Relaxed surfaces of Ta2Ti4O13 (C2/m)

Miller indices refer to the conventional cell with roughly a = 12.4 Å, b = 3.8 Å, c = 10.3 Å, beta = 100.5°. A slab's termination, or an adsorbate's site, needn't be the most stable one. Unless it was free, the lattice is the bulk crystal's, which may come from another functional.

A (001) slab with H2O added as an adsorbate (2 H, 27 O, 4 Ta and 8 Ti atoms), relaxed in r2SCAN with the first 14 atoms held:
41
Lattice="1.896 6.3268 0 -7.584 0 0 0 0 23.2365" pbc="T T F"
O -5.693 0 6.279
O -3.798 2.324 6.318
O -0.005 2.324 6.317
O -5.693 4.006 6.319
O -1.901 4.005 6.318
O -0.006 6.326 6.281
Ti -0.005 4.485 6.65
Ti -5.694 1.845 6.65
Ti -1.901 1.846 6.651
Ti -3.797 4.484 6.65
O -5.696 1.866 8.437
O -1.902 1.869 8.436
O -3.796 4.463 8.437
O -0.006 4.46 8.437
Ta -5.775 1.855 10.326
Ta -3.88 4.469 10.347
Ta -0.091 4.479 10.335
O -5.932 0.002 10.367
O -0.064 2.325 10.409
O -3.868 2.35 10.351
O -5.759 3.989 10.354
O -1.967 3.994 10.387
O -0.235 6.32 10.376
Ta -1.986 1.856 10.481
O -5.605 1.856 12.286
O -1.99 1.856 12.348
O 0.028 4.428 12.279
O -3.812 4.493 12.295
Ti -5.73 1.861 14.021
Ti -0.001 4.406 14.033
Ti -3.749 4.554 14.062
Ti -1.745 1.703 14.301
O 0.04 2.301 14.324
O -5.658 3.92 14.401
O -1.896 4.079 14.359
O 0.166 6.225 14.411
O -5.712 0.016 14.463
O -3.816 2.271 14.534
H -3.608 2.187 15.496
O -2.041 1.924 16.19
H -1.866 1.124 16.693

A (001) slab with H2O added as an adsorbate (2 H, 27 O, 4 Ta and 8 Ti atoms), relaxed in r2SCAN with the first 14 atoms held:
41
Lattice="1.896 6.3268 0 -7.584 0 0 0 0 23.2365" pbc="T T F"
O -5.693 0 6.279
O -3.798 2.324 6.318
O -0.005 2.324 6.317
O -5.693 4.006 6.319
O -1.901 4.005 6.318
O -0.006 6.326 6.281
Ti -0.005 4.485 6.65
Ti -5.694 1.845 6.65
Ti -1.901 1.846 6.651
Ti -3.797 4.484 6.65
O -5.696 1.866 8.437
O -1.902 1.869 8.436
O -3.796 4.463 8.437
O -0.006 4.46 8.437
O -1.906 0.003 10.368
Ta -5.699 1.852 10.36
Ta -1.907 1.855 10.396
O -3.803 2.329 10.361
O -0.01 2.329 10.38
O -5.698 3.992 10.361
O -1.907 4.002 10.374
Ta -3.806 4.47 10.357
Ta -0.012 4.474 10.359
O -3.828 6.324 10.367
O -5.665 1.851 12.293
O -1.92 1.873 12.322
O -3.816 4.458 12.298
O 0.004 4.464 12.284
Ti -5.671 1.822 14.072
Ti -1.826 1.886 14.145
Ti -3.82 4.469 14.073
Ti 0.003 4.499 14.067
O 0.014 2.287 14.39
O -5.714 4.028 14.419
O -1.901 3.975 14.395
O -0.003 6.295 14.45
O -3.854 2.356 14.459
O -3.778 6.314 14.475
H -3.055 1.962 16.331
O -2.101 1.807 16.413
H -2.015 0.85 16.51

A (001) slab with NH3 added as an adsorbate (3 H, 1 N, 26 O, 4 Ta and 8 Ti atoms), relaxed in r2SCAN with the first 14 atoms held:
42
Lattice="1.896 6.3268 0 -7.584 0 0 0 0 23.2365" pbc="T T F"
O -5.693 0 6.279
O -3.798 2.324 6.318
O -0.005 2.324 6.317
O -5.693 4.006 6.319
O -1.901 4.005 6.318
O -0.006 6.326 6.281
Ti -0.005 4.485 6.65
Ti -5.694 1.845 6.65
Ti -1.901 1.846 6.651
Ti -3.797 4.484 6.65
O -5.696 1.866 8.437
O -1.902 1.869 8.436
O -3.796 4.463 8.437
O -0.006 4.46 8.437
Ta -3.759 4.469 10.348
O -1.768 0.002 10.357
Ta -5.658 1.855 10.414
Ta -1.865 1.856 10.356
O -3.765 2.331 10.361
O 0.022 2.342 10.378
O -5.665 3.997 10.372
O -1.871 3.998 10.368
Ta 0.036 4.471 10.356
O -3.691 6.321 10.382
O -5.69 1.87 12.317
O -1.91 1.853 12.293
O -3.799 4.421 12.291
O -0.012 4.494 12.299
Ti -1.905 1.859 14.067
Ti -3.815 4.408 14.055
Ti -0.001 4.505 14.073
Ti -5.729 1.77 14.176
O -0.009 2.332 14.401
O -3.785 2.366 14.413
O -1.887 3.99 14.443
O -5.704 4.077 14.447
O -3.784 6.291 14.439
O -1.921 0.023 14.49
N -5.683 1.913 16.444
H -5.761 2.889 16.702
H -4.807 1.543 16.789
H -6.451 1.395 16.852

A (001) slab with NH3 added as an adsorbate (3 H, 1 N, 26 O, 4 Ta and 8 Ti atoms), relaxed in r2SCAN with the first 14 atoms held:
42
Lattice="1.896 6.3268 0 -7.584 0 0 0 0 23.2365" pbc="T T F"
O -5.693 0 6.279
O -3.798 2.324 6.318
O -0.005 2.324 6.317
O -5.693 4.006 6.319
O -1.901 4.005 6.318
O -0.006 6.326 6.281
Ti -0.005 4.485 6.65
Ti -5.694 1.845 6.65
Ti -1.901 1.846 6.651
Ti -3.797 4.484 6.65
O -5.696 1.866 8.437
O -1.902 1.869 8.436
O -3.796 4.463 8.437
O -0.006 4.46 8.437
Ta -3.804 4.473 10.349
O -1.892 0.003 10.361
Ta -5.696 1.854 10.415
Ta -1.903 1.856 10.356
O -3.798 2.327 10.362
O -0.012 2.339 10.375
O -5.696 4 10.371
O -1.903 4.003 10.368
Ta -0.007 4.474 10.357
O -3.827 6.322 10.383
O -5.691 1.877 12.316
O -1.906 1.857 12.295
O -3.795 4.423 12.291
O -0.01 4.486 12.299
Ti -1.897 1.854 14.068
Ti -3.812 4.421 14.056
Ti -0.003 4.502 14.074
Ti -5.715 1.784 14.175
O -3.786 2.346 14.413
O -0.017 2.313 14.408
O -1.891 3.996 14.439
O -5.706 4.06 14.444
O -3.791 6.288 14.439
O -1.92 0.012 14.496
N -5.679 1.888 16.448
H -5.668 2.857 16.739
H -6.498 1.431 16.828
H -4.847 1.424 16.788

A (001) slab (26 O, 4 Ta and 8 Ti atoms), relaxed in r2SCAN with the first 14 atoms held:
38
Lattice="1.896 6.3268 0 -7.584 0 0 0 0 23.2365" pbc="T T F"
O -5.693 0 6.279
O -3.798 2.324 6.318
O -0.005 2.324 6.317
O -5.693 4.006 6.319
O -1.901 4.005 6.318
O -0.006 6.326 6.281
Ti -0.005 4.485 6.65
Ti -5.694 1.845 6.65
Ti -1.901 1.846 6.651
Ti -3.797 4.484 6.65
O -5.696 1.866 8.437
O -1.902 1.869 8.436
O -3.796 4.463 8.437
O -0.006 4.46 8.437
O -5.718 0 10.369
O -1.923 0.001 10.366
Ta -5.699 1.855 10.367
Ta -1.907 1.855 10.368
O -3.803 2.329 10.366
O -0.012 2.33 10.368
O -5.699 3.997 10.367
O -1.907 3.998 10.369
Ta -3.805 4.473 10.367
Ta -0.013 4.473 10.367
O -5.693 1.867 12.299
O -1.902 1.866 12.298
O -3.799 4.46 12.298
O -0.006 4.462 12.298
Ti -5.695 1.845 14.085
Ti -1.902 1.845 14.085
Ti -3.798 4.484 14.084
Ti -0.005 4.484 14.084
O -3.798 2.325 14.417
O -0.006 2.323 14.416
O -5.694 4.006 14.417
O -1.901 4.005 14.416
O -5.693 0.001 14.454
O -1.902 0.002 14.456
